Relaxed surfaces of BTe7Ni12Ge4 (R3m)

Miller indices refer to the conventional cell with roughly a = 7.8 Å, c = 24.0 Å. A slab's termination, or an adsorbate's site, needn't be the most stable one. Unless it was free, the lattice is the bulk crystal's, which may come from another functional.

A (0001) slab (2 B, 8 Ge, 24 Ni and 14 Te atoms), relaxed in r2SCAN with the first 16 atoms held:
48
Lattice="7.7649 0 0 -3.8825 6.7246 0 0 0 28.0946" pbc="T T F"
Ni 0 4.483 11.147
Ni 1.705 0.984 11.22
Ni 6.06 0.984 11.22
Ni 3.882 4.756 11.22
B 0 0 11.626
Te 3.882 0.022 12.387
Te 1.96 3.351 12.387
Te 5.805 3.351 12.387
Te 0 4.483 15.707
Te 1.968 1.136 15.794
Te 5.797 1.136 15.794
Te 3.882 4.452 15.794
Ni 0 2.239 17.018
Ni -1.943 5.605 17.018
Ni 1.943 5.605 17.018
Ni 3.882 2.242 17.082
Te 0 0 7.131
Te -1.914 3.378 7.215
Te 1.914 3.378 7.215
Te 0 6.693 7.215
Ni 1.947 1.124 8.441
Ni 5.818 1.124 8.441
Ni 3.882 4.477 8.441
Ni 0 4.483 8.508
Ge 3.882 2.242 9.546
Ni 0 0 9.659
Ni 3.882 0.025 9.828
Ni 1.963 3.35 9.828
Ni 5.802 3.35 9.828
Ge 0 2.252 9.881
Ge -1.932 5.598 9.881
Ge 1.932 5.598 9.881
Ge 0 0 18.113
Ni 0 4.483 18.237
Ni 1.917 1.107 18.426
Ni 5.848 1.107 18.426
Ni 3.882 4.512 18.426
Ge 3.882 0.012 18.454
Ge 1.951 3.356 18.454
Ge 5.814 3.356 18.454
Ni 3.882 2.242 19.723
Ni 0 2.513 19.795
Ni -1.706 5.468 19.795
Ni 1.706 5.468 19.795
B 0 4.483 20.197
Te 1.92 1.109 20.968
Te 5.845 1.109 20.968
Te 3.882 4.507 20.968
